Relaxed structures from a DFT study of Cu on Mo's site in free-standing monolayer 2H-MoSe2

They can include metastable forms and reference structures, such as a clean host or a free molecule. Learned potentials proposed many of the starting structures, and made any amorphous part.

A slab (CuMo35Se72, charge +2, net moment 1 μB), relaxed in r2SCAN+rVV10:
108
Lattice="19.822 0 0 -9.911 17.1663 0 0 0 19" pbc="T T F"
Se 8.056 16.095 7.658
Se 13.201 1.919 7.839
Se 16.542 1.939 7.818
Se 8.263 10.472 7.839
Se 3.266 13.33 7.835
Se 6.546 13.278 7.782
Se 9.95 13.356 7.818
Se 4.862 16.196 7.782
Se 6.597 1.917 7.916
Se 9.9 1.915 7.872
Se -1.633 4.8 7.893
Se 1.66 4.763 7.931
Se 4.958 4.755 7.916
Se 8.257 4.767 7.884
Se 11.561 4.775 7.863
Se 14.869 4.783 7.861
Se -3.302 7.632 7.882
Se 0.004 7.626 7.901
Se 3.304 7.616 7.893
Se 6.608 7.616 7.872
Se 9.916 7.624 7.863
Se 13.218 7.631 7.864
Se -4.952 10.49 7.881
Se -1.656 10.488 7.883
Se 1.64 10.477 7.874
Se 4.94 10.465 7.854
Se 11.577 10.485 7.861
Se -0.017 13.347 7.874
Se -6.57 13.352 7.893
Se -3.305 13.357 7.901
Se -4.956 16.223 7.931
Se -1.663 16.22 7.893
Se 1.622 16.212 7.854
Se 3.285 1.896 7.997
Se 0 1.836 8.096
Se -8.321 16.248 8.096
Mo 8.211 14.279 9.379
Mo 6.561 17.137 9.378
Mo 9.914 0.009 9.534
Mo 13.2 0.007 9.493
Mo 11.566 2.864 9.519
Mo 14.867 2.855 9.495
Mo 9.916 5.725 9.53
Mo 13.216 5.725 9.524
Mo 16.515 5.722 9.541
Mo -1.655 8.585 9.548
Mo 1.656 8.586 9.55
Mo 4.964 8.581 9.534
Mo 8.263 8.584 9.519
Mo 11.566 8.583 9.524
Mo 14.86 8.579 9.536
Mo -3.303 11.44 9.548
Mo -0.002 11.443 9.538
Mo 3.3 11.44 9.515
Mo 6.606 11.428 9.493
Mo 9.906 11.448 9.495
Mo 13.213 11.441 9.541
Mo -1.648 14.308 9.55
Mo 1.647 14.304 9.515
Mo 4.938 14.295 9.459
Mo 6.621 0.009 9.575
Mo -1.684 2.927 9.567
Mo 4.969 2.869 9.604
Mo 8.269 2.866 9.552
Mo 0.007 5.73 9.579
Mo 3.318 5.73 9.575
Mo 6.617 5.728 9.552
Mo -8.218 14.244 9.567
Mo -4.945 14.307 9.579
Mo 1.672 2.936 9.665
Mo -6.532 17.146 9.665
Cu 0.403 0.233 9.857
Se 8.343 16.261 10.953
Se 16.511 1.854 11.134
Se 6.61 13.371 11.111
Se 9.862 13.372 11.134
Se 4.974 16.205 11.111
Se 6.646 1.918 11.237
Se 9.933 1.913 11.197
Se 13.223 1.904 11.165
Se 14.856 4.749 11.179
Se -1.671 4.808 11.239
Se 4.984 4.796 11.237
Se 8.28 4.78 11.205
Se 11.569 4.768 11.184
Se -3.316 7.632 11.2
Se 6.624 7.646 11.197
Se 9.914 7.634 11.184
Se 13.207 7.625 11.191
Se -0.001 7.656 11.218
Se 3.321 7.657 11.213
Se -4.959 10.479 11.2
Se -1.649 10.492 11.206
Se 1.661 10.503 11.195
Se 4.964 10.503 11.175
Se 8.26 10.499 11.165
Se 11.54 10.491 11.179
Se -6.583 13.315 11.239
Se -3.282 13.337 11.218
Se 0.015 13.353 11.195
Se 3.316 13.359 11.158
Se -1.619 16.213 11.213
Se 1.667 16.213 11.175
Se 3.343 1.93 11.303
Se 0.001 2.087 11.341
Se 1.675 4.858 11.278
Se -8.103 16.124 11.342
Se -4.867 16.188 11.278

A slab (CuMo35Se72, charge +2, net moment 3 μB), relaxed in r2SCAN+rVV10:
108
Lattice="19.822 0 0 -9.911 17.1663 0 0 0 19" pbc="T T F"
Se 9.903 1.913 7.839
Se 13.198 1.918 7.832
Se 16.505 1.937 7.827
Se -1.648 4.805 7.841
Se 8.258 4.767 7.85
Se 11.559 4.773 7.843
Se 14.859 4.785 7.846
Se 6.609 7.619 7.84
Se 9.914 7.623 7.843
Se 13.214 7.629 7.845
Se -1.654 10.489 7.849
Se 1.647 10.486 7.84
Se 4.95 10.475 7.832
Se 8.26 10.47 7.833
Se 11.574 10.476 7.846
Se -6.573 13.336 7.842
Se -0.006 13.349 7.84
Se 3.29 13.343 7.829
Se 6.572 13.316 7.778
Se 9.93 13.325 7.828
Se 1.637 16.215 7.832
Se 4.908 16.199 7.777
Se 8.163 16.156 7.804
Se 3.287 1.897 7.914
Se 6.602 1.913 7.862
Se 1.651 4.786 7.856
Se 4.958 4.76 7.862
Se -3.307 7.634 7.852
Se 0 7.633 7.86
Se 3.306 7.624 7.853
Se -4.953 10.484 7.852
Se -3.301 13.349 7.86
Se -4.94 16.202 7.856
Se -1.655 16.216 7.852
Se -0.017 1.877 8.005
Se -8.294 16.212 8.005
Mo 16.424 0.007 9.443
Mo 8.219 14.219 9.443
Mo 6.61 0.003 9.521
Mo 9.912 0.009 9.501
Mo 13.211 -0.001 9.482
Mo 4.963 2.865 9.537
Mo 8.262 2.86 9.511
Mo 11.555 2.863 9.498
Mo 14.85 2.869 9.494
Mo 18.105 2.946 9.527
Mo -3.306 5.728 9.515
Mo 0.003 5.726 9.529
Mo 3.308 5.722 9.521
Mo 6.608 5.724 9.511
Mo 9.911 5.722 9.505
Mo 13.21 5.726 9.506
Mo -1.656 8.586 9.513
Mo 1.656 8.588 9.509
Mo 4.964 8.579 9.501
Mo 8.257 8.574 9.499
Mo 11.564 8.576 9.506
Mo 14.861 8.58 9.512
Mo -6.603 11.438 9.515
Mo -3.303 11.438 9.513
Mo 0.002 11.445 9.504
Mo 3.304 11.438 9.492
Mo 6.605 11.441 9.482
Mo 9.91 11.425 9.495
Mo 11.604 14.206 9.528
Mo -4.95 14.306 9.529
Mo -1.645 14.306 9.509
Mo 1.647 14.308 9.492
Mo 4.962 14.309 9.468
Mo 1.67 2.956 9.572
Mo -6.516 17.134 9.572
Cu 0.416 0.24 9.683
Se 8.366 16.274 10.919
Se 16.491 1.891 11.148
Se 9.884 13.335 11.149
Se 3.31 13.355 11.138
Se 6.594 13.353 11.146
Se 4.951 16.201 11.146
Se 3.32 1.917 11.213
Se 6.626 1.913 11.183
Se 9.917 1.909 11.167
Se 13.204 1.904 11.151
Se -0.003 2.025 11.21
Se -1.662 4.81 11.21
Se 1.664 4.839 11.223
Se 4.97 4.781 11.183
Se 8.265 4.771 11.168
Se 11.559 4.767 11.164
Se 14.853 4.769 11.165
Se -3.31 7.636 11.173
Se 0.001 7.65 11.174
Se 3.314 7.644 11.168
Se 6.612 7.632 11.167
Se 9.908 7.626 11.164
Se 13.209 7.625 11.171
Se -4.952 10.48 11.173
Se -1.647 10.493 11.17
Se 1.658 10.498 11.163
Se 4.96 10.494 11.152
Se 8.251 10.482 11.152
Se 11.557 10.478 11.165
Se -6.575 13.321 11.21
Se -3.285 13.341 11.174
Se 0.01 13.352 11.163
Se -8.158 16.15 11.21
Se -4.887 16.187 11.223
Se -1.634 16.214 11.168
Se 1.658 16.215 11.151

A slab (CuMo35Se72, net moment 5 μB), relaxed in r2SCAN+rVV10:
108
Lattice="19.822 0 0 -9.911 17.1663 0 0 0 19" pbc="T T F"
Se 3.3 1.905 7.849
Se 6.61 1.906 7.841
Se 9.91 1.907 7.84
Se 13.21 1.906 7.843
Se -1.655 4.801 7.824
Se 1.652 4.802 7.823
Se 4.956 4.771 7.84
Se 8.259 4.767 7.841
Se 11.561 4.767 7.842
Se 14.863 4.77 7.842
Se -3.307 7.635 7.84
Se -0.001 7.641 7.841
Se 3.305 7.636 7.839
Se 6.607 7.628 7.84
Se 9.91 7.628 7.841
Se 13.212 7.628 7.84
Se -4.952 10.484 7.84
Se -1.651 10.491 7.839
Se 1.649 10.491 7.839
Se 4.949 10.485 7.84
Se 8.256 10.487 7.842
Se 11.563 10.487 7.842
Se -6.58 13.332 7.825
Se -3.294 13.344 7.842
Se -0.001 13.348 7.839
Se 3.292 13.344 7.843
Se 6.578 13.333 7.826
Se -4.926 16.196 7.824
Se -1.646 16.21 7.84
Se 1.644 16.21 7.841
Se 4.924 16.195 7.826
Se -0.001 1.935 7.881
Se 16.52 1.903 7.852
Se 9.91 13.354 7.851
Se -8.235 16.197 7.88
Se 8.232 16.198 7.884
Mo 9.909 0 9.499
Mo -1.679 2.935 9.499
Mo 1.677 2.935 9.498
Mo 4.961 2.864 9.497
Mo 8.26 2.859 9.498
Mo 11.559 2.859 9.499
Mo 14.859 2.863 9.5
Mo -3.305 5.732 9.499
Mo -0.001 5.734 9.498
Mo 3.303 5.733 9.498
Mo 6.607 5.723 9.498
Mo 9.91 5.721 9.498
Mo 13.213 5.723 9.499
Mo -1.655 8.588 9.498
Mo 1.653 8.588 9.498
Mo 4.955 8.582 9.498
Mo 8.256 8.58 9.499
Mo 11.563 8.58 9.499
Mo 14.864 8.581 9.498
Mo -6.598 11.437 9.499
Mo -3.3 11.438 9.498
Mo -0.001 11.443 9.499
Mo 3.298 11.438 9.499
Mo 6.596 11.436 9.5
Mo 9.909 11.436 9.499
Mo -8.209 14.245 9.499
Mo 8.208 14.244 9.501
Mo -4.945 14.297 9.498
Mo -1.646 14.302 9.499
Mo 1.644 14.302 9.5
Mo 4.942 14.298 9.501
Mo 6.527 17.15 9.502
Cu -9.91 17.165 9.5
Mo -6.531 17.151 9.498
Mo -3.295 17.159 9.498
Mo 3.292 17.159 9.501
Se -0.001 1.936 11.117
Se 3.301 1.905 11.146
Se 16.521 1.905 11.149
Se 9.911 13.353 11.149
Se -8.234 16.197 11.118
Se 8.233 16.197 11.119
Se 6.61 1.906 11.155
Se 9.909 1.907 11.157
Se 13.209 1.906 11.157
Se -1.654 4.802 11.174
Se 1.653 4.802 11.173
Se 4.956 4.77 11.154
Se 8.258 4.768 11.155
Se 11.561 4.768 11.156
Se 14.863 4.771 11.156
Se -3.307 7.635 11.157
Se -0.001 7.641 11.155
Se 3.304 7.635 11.157
Se 6.607 7.627 11.156
Se 9.91 7.627 11.155
Se 13.212 7.628 11.157
Se -4.952 10.484 11.157
Se -1.651 10.49 11.158
Se 1.648 10.49 11.158
Se 4.949 10.483 11.158
Se 8.256 10.486 11.156
Se 11.564 10.486 11.156
Se -6.579 13.332 11.173
Se -3.294 13.344 11.155
Se -0.002 13.348 11.159
Se 3.291 13.343 11.157
Se 6.577 13.331 11.175
Se -4.926 16.196 11.173
Se -1.647 16.21 11.157
Se 1.643 16.21 11.158
Se 4.923 16.195 11.177

A slab (CuMo35Se72, net moment 3 μB), relaxed in r2SCAN+rVV10:
108
Lattice="19.822 0 0 -9.911 17.1663 0 0 0 19" pbc="T T F"
Se 8.069 16.102 7.687
Se 3.262 13.327 7.846
Se 6.543 13.29 7.804
Se 4.869 16.185 7.803
Se 6.606 1.912 7.913
Se 9.909 1.911 7.878
Se 13.213 1.91 7.856
Se 16.552 1.915 7.858
Se -1.627 4.795 7.881
Se 1.655 4.766 7.917
Se 4.96 4.764 7.913
Se 8.262 4.769 7.887
Se 11.569 4.772 7.872
Se 14.879 4.776 7.871
Se -3.3 7.632 7.883
Se 0.003 7.627 7.899
Se 3.302 7.62 7.891
Se 6.61 7.624 7.879
Se 9.918 7.631 7.873
Se 13.22 7.632 7.873
Se -4.952 10.492 7.884
Se -1.657 10.487 7.882
Se 1.637 10.478 7.875
Se 4.936 10.467 7.86
Se 8.262 10.486 7.857
Se 11.576 10.496 7.873
Se -0.018 13.344 7.874
Se -6.572 13.357 7.882
Se -3.305 13.355 7.9
Se 9.934 13.374 7.861
Se -4.959 16.216 7.918
Se -1.661 16.215 7.89
Se 1.623 16.206 7.86
Se 3.304 1.906 7.978
Se 0.002 1.806 8.105
Se -8.345 16.257 8.098
Mo 8.179 14.266 9.428
Mo 6.537 17.114 9.421
Mo 9.911 0.001 9.535
Mo 8.273 2.865 9.55
Mo 11.57 2.861 9.525
Mo 14.872 2.856 9.51
Mo -3.295 5.726 9.542
Mo 9.921 5.727 9.533
Mo 13.223 5.724 9.529
Mo -4.956 8.582 9.537
Mo -1.654 8.587 9.546
Mo 1.654 8.587 9.547
Mo 4.957 8.581 9.536
Mo 8.264 8.588 9.526
Mo 11.569 8.587 9.53
Mo -6.599 11.448 9.544
Mo -3.301 11.439 9.546
Mo -0.006 11.44 9.537
Mo 3.291 11.434 9.52
Mo 6.588 11.426 9.507
Mo 9.909 11.449 9.512
Mo -1.647 14.304 9.547
Mo 1.637 14.298 9.52
Mo 4.924 14.286 9.478
Mo 3.28 17.157 9.506
Mo 3.399 -0.001 9.646
Mo 1.699 2.945 9.642
Mo 4.979 2.874 9.591
Mo -1.671 2.951 9.576
Mo 0.005 5.732 9.574
Mo 3.311 5.735 9.568
Mo 6.619 5.731 9.55
Mo -8.192 14.242 9.575
Mo -4.945 14.304 9.574
Mo -3.289 17.164 9.568
Cu 0.426 0.244 9.819
Se 8.298 16.231 10.991
Se 16.519 1.84 11.139
Se 6.582 13.352 11.141
Se 9.855 13.382 11.143
Se 4.948 16.19 11.139
Se 6.645 1.913 11.226
Se 9.933 1.909 11.194
Se 13.226 1.898 11.171
Se -1.661 4.813 11.249
Se 4.98 4.797 11.226
Se 8.279 4.779 11.201
Se 11.574 4.767 11.185
Se 14.868 4.751 11.183
Se -3.311 7.634 11.198
Se 6.62 7.646 11.195
Se 9.917 7.637 11.186
Se 13.213 7.627 11.19
Se -0.001 7.654 11.212
Se 3.314 7.652 11.209
Se -4.954 10.481 11.199
Se -1.65 10.491 11.203
Se 1.652 10.498 11.195
Se 4.951 10.495 11.182
Se 8.257 10.502 11.172
Se 11.55 10.498 11.184
Se -3.283 13.338 11.212
Se 0.007 13.347 11.195
Se 3.298 13.348 11.166
Se -1.626 16.209 11.209
Se 1.655 16.206 11.181
Se 3.352 1.935 11.281
Se 0.01 2.039 11.313
Se 1.668 4.844 11.27
Se -6.574 13.321 11.25
Se -8.141 16.159 11.309
Se -4.88 16.189 11.271

A slab (CuMo35Se72, net moment 1 μB), relaxed in r2SCAN+rVV10:
108
Lattice="19.822 0 0 -9.911 17.1663 0 0 0 19" pbc="T T F"
Se 8.118 16.126 7.664
Se 13.201 1.912 7.839
Se 16.533 1.943 7.823
Se 8.258 10.477 7.846
Se 3.28 13.336 7.836
Se 6.573 13.306 7.798
Se 9.951 13.347 7.836
Se 1.632 16.21 7.848
Se 4.899 16.201 7.794
Se 6.584 1.909 7.908
Se 9.896 1.909 7.869
Se 4.945 4.748 7.91
Se -1.639 4.803 7.878
Se 1.654 4.771 7.916
Se 8.248 4.763 7.88
Se 11.556 4.772 7.859
Se 14.868 4.784 7.855
Se -3.301 7.64 7.866
Se 0.005 7.632 7.887
Se 3.302 7.621 7.886
Se 6.602 7.616 7.873
Se 9.91 7.625 7.862
Se 13.215 7.632 7.859
Se -4.947 10.49 7.868
Se -1.651 10.491 7.871
Se 1.646 10.483 7.866
Se 4.945 10.474 7.853
Se 11.574 10.486 7.861
Se -6.573 13.347 7.881
Se -0.008 13.348 7.865
Se -3.299 13.353 7.887
Se -4.955 16.211 7.915
Se -1.659 16.214 7.882
Se 3.263 1.882 7.99
Se -8.283 16.21 8.017
Se -0.01 1.851 8.068
Mo 8.235 14.289 9.405
Mo 6.583 17.157 9.395
Mo 9.915 0 9.525
Mo 13.202 -0.001 9.492
Mo 8.259 2.86 9.543
Mo 11.561 2.862 9.512
Mo 14.859 2.859 9.491
Mo -3.307 5.74 9.526
Mo 6.606 5.722 9.545
Mo 9.91 5.722 9.523
Mo 13.212 5.724 9.514
Mo -4.957 8.583 9.523
Mo -1.654 8.591 9.533
Mo 1.654 8.592 9.539
Mo 4.957 8.585 9.53
Mo 8.259 8.581 9.518
Mo 11.563 8.58 9.518
Mo -6.595 11.433 9.531
Mo -3.298 11.438 9.534
Mo 0.002 11.445 9.527
Mo 3.302 11.443 9.512
Mo 6.6 11.433 9.498
Mo 9.905 11.439 9.502
Mo -1.642 14.303 9.537
Mo 1.651 14.303 9.509
Mo 4.946 14.299 9.464
Mo 1.634 2.941 9.638
Mo 4.954 2.86 9.591
Mo 18.118 2.936 9.556
Mo 0.003 5.741 9.563
Mo 3.308 5.735 9.565
Mo 11.604 14.227 9.562
Mo -4.935 14.297 9.563
Mo -6.543 17.112 9.643
Mo -3.288 17.163 9.561
Cu 0.448 0.239 9.824
Se 8.403 16.298 10.942
Se 16.502 1.865 11.133
Se 6.618 13.378 11.118
Se 9.869 13.361 11.144
Se 4.986 16.212 11.112
Se 6.629 1.907 11.222
Se 9.926 1.907 11.184
Se 13.218 1.901 11.157
Se -1.678 4.817 11.221
Se 4.966 4.785 11.224
Se 8.27 4.773 11.194
Se 11.566 4.766 11.173
Se 14.858 4.757 11.166
Se -3.313 7.639 11.187
Se 6.614 7.641 11.188
Se 9.912 7.631 11.176
Se 13.211 7.625 11.176
Se -0.004 7.659 11.202
Se 3.313 7.657 11.203
Se -4.95 10.477 11.188
Se -1.645 10.493 11.191
Se 1.66 10.506 11.185
Se 4.959 10.505 11.173
Se 8.253 10.496 11.165
Se 11.551 10.488 11.172
Se -6.573 13.304 11.225
Se -3.277 13.333 11.202
Se 0.018 13.351 11.184
Se 3.319 13.361 11.154
Se -1.62 16.207 11.2
Se 1.669 16.21 11.169
Se 3.307 1.911 11.266
Se -0.022 2.084 11.336
Se 1.66 4.851 11.259
Se -8.113 16.113 11.315
Se -4.87 16.178 11.257

A slab (CuMo35Se72, charge +1, net moment 2 μB), relaxed in r2SCAN+rVV10:
108
Lattice="19.822 0 0 -9.911 17.1663 0 0 0 19" pbc="T T F"
Se 8.091 16.101 7.676
Se 13.211 1.909 7.835
Se 16.559 1.923 7.831
Se 4.937 10.469 7.847
Se 8.258 10.476 7.841
Se 3.266 13.329 7.832
Se 6.553 13.289 7.793
Se 9.934 13.351 7.836
Se 1.624 16.207 7.845
Se 4.874 16.188 7.788
Se 6.607 1.917 7.896
Se 9.909 1.912 7.861
Se -1.622 4.786 7.88
Se 1.666 4.783 7.9
Se 4.964 4.768 7.899
Se 8.263 4.77 7.872
Se 11.569 4.772 7.856
Se 14.878 4.771 7.856
Se -3.302 7.629 7.871
Se 0.002 7.629 7.887
Se 3.304 7.626 7.878
Se 6.611 7.623 7.865
Se 9.919 7.627 7.858
Se 13.22 7.629 7.858
Se -4.96 10.495 7.872
Se -1.663 10.489 7.87
Se 1.635 10.48 7.863
Se 11.573 10.49 7.861
Se -0.021 13.346 7.861
Se -6.593 13.368 7.879
Se -3.315 13.358 7.886
Se -4.968 16.223 7.9
Se -1.664 16.218 7.875
Se 3.307 1.913 7.963
Se -8.352 16.263 8.047
Se 0.032 1.842 8.075
Mo 8.203 14.262 9.42
Mo 6.569 17.113 9.394
Mo 9.911 0.003 9.519
Mo 14.873 2.843 9.492
Mo 8.275 2.866 9.535
Mo 11.574 2.86 9.509
Mo -3.296 5.718 9.529
Mo 6.622 5.731 9.538
Mo 9.922 5.724 9.519
Mo 13.223 5.721 9.515
Mo -1.657 8.587 9.534
Mo 1.654 8.589 9.536
Mo 4.96 8.584 9.524
Mo 8.266 8.584 9.513
Mo 11.569 8.582 9.518
Mo 14.861 8.58 9.525
Mo -3.309 11.442 9.534
Mo -0.009 11.443 9.524
Mo 3.293 11.438 9.508
Mo 6.594 11.423 9.493
Mo 9.9 11.441 9.501
Mo -6.611 11.452 9.533
Mo -1.653 14.308 9.532
Mo 1.64 14.3 9.506
Mo 4.931 14.288 9.465
Mo 3.286 17.165 9.489
Mo 3.387 0 9.632
Mo 6.616 0.003 9.551
Mo -1.673 2.921 9.564
Mo 4.981 2.878 9.578
Mo 1.701 2.961 9.627
Mo 0.012 5.731 9.561
Mo 3.317 5.74 9.557
Mo 11.578 14.249 9.556
Mo -4.958 14.316 9.558
Cu 0.428 0.274 9.798
Se 8.336 16.242 10.959
Se 16.525 1.85 11.132
Se 6.589 13.35 11.129
Se 9.864 13.357 11.148
Se 4.963 16.198 11.117
Se 6.647 1.915 11.212
Se 9.935 1.909 11.18
Se 13.225 1.897 11.159
Se 14.866 4.743 11.167
Se -1.658 4.804 11.226
Se 4.985 4.799 11.216
Se 8.282 4.777 11.189
Se 11.575 4.765 11.172
Se -3.313 7.63 11.186
Se 6.621 7.645 11.184
Se 9.917 7.632 11.175
Se 13.213 7.622 11.18
Se -0.003 7.655 11.2
Se 3.317 7.659 11.199
Se -4.962 10.484 11.187
Se -1.656 10.493 11.191
Se 1.651 10.502 11.183
Se 4.952 10.498 11.17
Se 8.252 10.493 11.164
Se 11.547 10.49 11.174
Se -6.597 13.339 11.225
Se -3.294 13.344 11.197
Se 0.004 13.352 11.181
Se 3.302 13.353 11.154
Se -1.629 16.213 11.193
Se 1.659 16.208 11.165
Se 3.352 1.941 11.266
Se 0.024 2.074 11.324
Se 1.677 4.855 11.262
Se -8.156 16.184 11.283
Se -4.883 16.196 11.256

A slab (CuMo35Se72, charge +1), relaxed in r2SCAN+rVV10:
108
Lattice="19.822 0 0 -9.911 17.1663 0 0 0 19" pbc="T T F"
Se 8.084 16.11 7.639
Se 13.196 1.916 7.818
Se 16.535 1.944 7.79
Se 11.557 4.773 7.844
Se 14.868 4.785 7.843
Se 9.913 7.621 7.844
Se 13.217 7.63 7.848
Se 4.94 10.466 7.83
Se 8.258 10.469 7.818
Se 11.579 10.482 7.843
Se 3.271 13.332 7.811
Se 6.56 13.287 7.763
Se 9.951 13.345 7.789
Se 1.624 16.211 7.831
Se 4.876 16.202 7.763
Se 6.582 1.912 7.905
Se 9.894 1.912 7.855
Se 4.948 4.744 7.904
Se -1.638 4.805 7.879
Se 1.653 4.758 7.919
Se 8.249 4.762 7.868
Se -3.303 7.635 7.861
Se 0.002 7.627 7.882
Se 3.301 7.616 7.874
Se 6.603 7.612 7.855
Se -4.95 10.488 7.861
Se -1.656 10.488 7.863
Se 1.64 10.479 7.852
Se -6.569 13.344 7.879
Se -0.015 13.347 7.852
Se -3.305 13.354 7.882
Se -4.965 16.219 7.919
Se -1.665 16.217 7.875
Se 3.258 1.881 8.016
Se -0.013 1.819 8.122
Se -8.346 16.244 8.123
Mo 4.942 14.297 9.434
Mo 8.234 14.289 9.357
Mo 6.583 17.149 9.354
Mo 9.914 0.003 9.512
Mo 13.199 0.004 9.47
Mo 8.262 2.861 9.535
Mo 11.562 2.862 9.497
Mo 14.862 2.852 9.471
Mo 18.115 2.926 9.543
Mo 6.609 5.723 9.534
Mo 9.912 5.722 9.51
Mo 13.213 5.722 9.504
Mo 16.512 5.73 9.522
Mo -1.656 8.587 9.527
Mo 1.655 8.589 9.529
Mo 4.961 8.584 9.512
Mo 8.261 8.58 9.497
Mo 11.563 8.58 9.504
Mo 14.862 8.58 9.517
Mo -3.302 11.438 9.527
Mo -0.001 11.443 9.516
Mo 3.302 11.443 9.492
Mo 6.603 11.428 9.47
Mo 9.903 11.443 9.471
Mo 13.219 11.433 9.522
Mo 11.59 14.223 9.541
Mo -1.645 14.304 9.529
Mo 1.65 14.303 9.492
Mo 6.62 0.001 9.558
Mo 4.96 2.863 9.598
Mo 0.006 5.738 9.564
Mo 3.312 5.733 9.558
Mo -4.939 14.302 9.564
Mo 1.647 2.954 9.674
Mo -6.531 17.115 9.674
Cu 0.466 0.271 9.89
Se 8.39 16.286 10.906
Se 13.22 1.901 11.14
Se 16.506 1.855 11.112
Se 8.257 10.497 11.14
Se 3.322 13.361 11.133
Se 6.62 13.378 11.081
Se 9.86 13.363 11.113
Se 4.986 16.21 11.08
Se 6.641 1.91 11.222
Se 9.931 1.908 11.174
Se 14.854 4.746 11.157
Se -1.676 4.805 11.217
Se 4.975 4.795 11.222
Se 8.274 4.776 11.184
Se 11.565 4.765 11.162
Se -3.316 7.634 11.181
Se 6.619 7.645 11.174
Se 9.91 7.632 11.162
Se 13.205 7.623 11.169
Se -0.004 7.663 11.198
Se 3.319 7.663 11.192
Se -4.957 10.477 11.181
Se -1.647 10.493 11.184
Se 1.663 10.507 11.172
Se 4.964 10.507 11.152
Se 11.538 10.489 11.157
Se -6.589 13.313 11.216
Se -3.277 13.331 11.198
Se 0.02 13.352 11.172
Se -1.616 16.208 11.192
Se 1.671 16.211 11.152
Se 3.329 1.922 11.297
Se 1.671 4.878 11.27
Se -4.853 16.173 11.27
Se -0.007 2.127 11.361
Se -8.077 16.098 11.358

A slab (CuMo35Se72, charge +1, net moment 4 μB), relaxed in r2SCAN+rVV10:
108
Lattice="19.822 0 0 -9.911 17.1663 0 0 0 19" pbc="T T F"
Se 6.624 1.913 7.846
Se 9.914 1.911 7.841
Se 13.207 1.908 7.843
Se -1.646 4.801 7.822
Se 1.661 4.807 7.824
Se 4.969 4.779 7.847
Se 8.267 4.773 7.845
Se 11.565 4.771 7.844
Se 14.864 4.773 7.845
Se -3.307 7.632 7.846
Se 0 7.638 7.849
Se 3.308 7.634 7.845
Se 6.612 7.63 7.842
Se 9.914 7.63 7.845
Se 13.214 7.629 7.842
Se -4.955 10.486 7.846
Se -1.654 10.489 7.843
Se 1.646 10.488 7.841
Se 4.947 10.479 7.841
Se 8.256 10.483 7.843
Se 11.566 10.486 7.845
Se -6.576 13.339 7.822
Se -3.296 13.347 7.849
Se -0.005 13.347 7.841
Se 3.286 13.341 7.844
Se 6.56 13.319 7.809
Se -4.919 16.201 7.824
Se -1.645 16.213 7.844
Se 1.638 16.21 7.841
Se 4.905 16.187 7.809
Se 0.009 1.92 7.922
Se 3.329 1.921 7.858
Se 16.513 1.905 7.852
Se 9.907 13.347 7.851
Se -8.243 16.21 7.921
Se 8.221 16.19 7.938
Mo 3.414 -0.001 9.513
Mo 6.619 -0.001 9.505
Mo 9.911 0.005 9.502
Cu 0.407 0.235 9.53
Mo -1.692 2.946 9.508
Mo 4.981 2.875 9.507
Mo 8.271 2.864 9.504
Mo 11.561 2.861 9.502
Mo 14.856 2.865 9.501
Mo 1.707 2.956 9.511
Mo -3.299 5.724 9.504
Mo 0.005 5.726 9.506
Mo 3.31 5.732 9.506
Mo 6.616 5.73 9.504
Mo 9.916 5.725 9.503
Mo 13.216 5.726 9.503
Mo -1.656 8.586 9.504
Mo 1.655 8.587 9.504
Mo 4.96 8.58 9.503
Mo 8.259 8.581 9.502
Mo 11.567 8.582 9.503
Mo 14.863 8.58 9.504
Mo -6.603 11.447 9.504
Mo -3.303 11.438 9.504
Mo -0.003 11.442 9.503
Mo 3.296 11.434 9.501
Mo 6.593 11.435 9.5
Mo 9.909 11.432 9.502
Mo -8.205 14.226 9.506
Mo 8.181 14.208 9.495
Mo -4.949 14.307 9.506
Mo -1.647 14.305 9.503
Mo 1.64 14.303 9.501
Mo 4.943 14.298 9.498
Mo 6.485 17.147 9.495
Mo 3.29 17.158 9.5
Se 8.246 16.204 11.029
Se 0.009 1.944 11.119
Se -8.222 16.204 11.116
Se 3.333 1.925 11.163
Se 6.627 1.913 11.164
Se 9.916 1.91 11.164
Se 13.208 1.906 11.159
Se 16.51 1.899 11.151
Se -1.648 4.803 11.191
Se 1.662 4.812 11.191
Se 4.971 4.782 11.164
Se 8.268 4.773 11.162
Se 11.565 4.77 11.161
Se 14.863 4.771 11.161
Se -3.308 7.632 11.162
Se 0 7.64 11.16
Se 3.309 7.637 11.163
Se 6.613 7.632 11.164
Se 9.914 7.63 11.161
Se 13.214 7.628 11.165
Se -4.954 10.485 11.162
Se -1.653 10.49 11.164
Se 1.647 10.49 11.164
Se 4.948 10.482 11.162
Se 8.255 10.484 11.159
Se 11.563 10.486 11.161
Se -6.576 13.337 11.19
Se -3.294 13.346 11.16
Se -0.003 13.348 11.163
Se 3.288 13.342 11.155
Se 6.563 13.325 11.185
Se 9.9 13.348 11.15
Se -4.91 16.199 11.191
Se -1.642 16.213 11.163
Se 1.641 16.21 11.161
Se 4.911 16.187 11.185
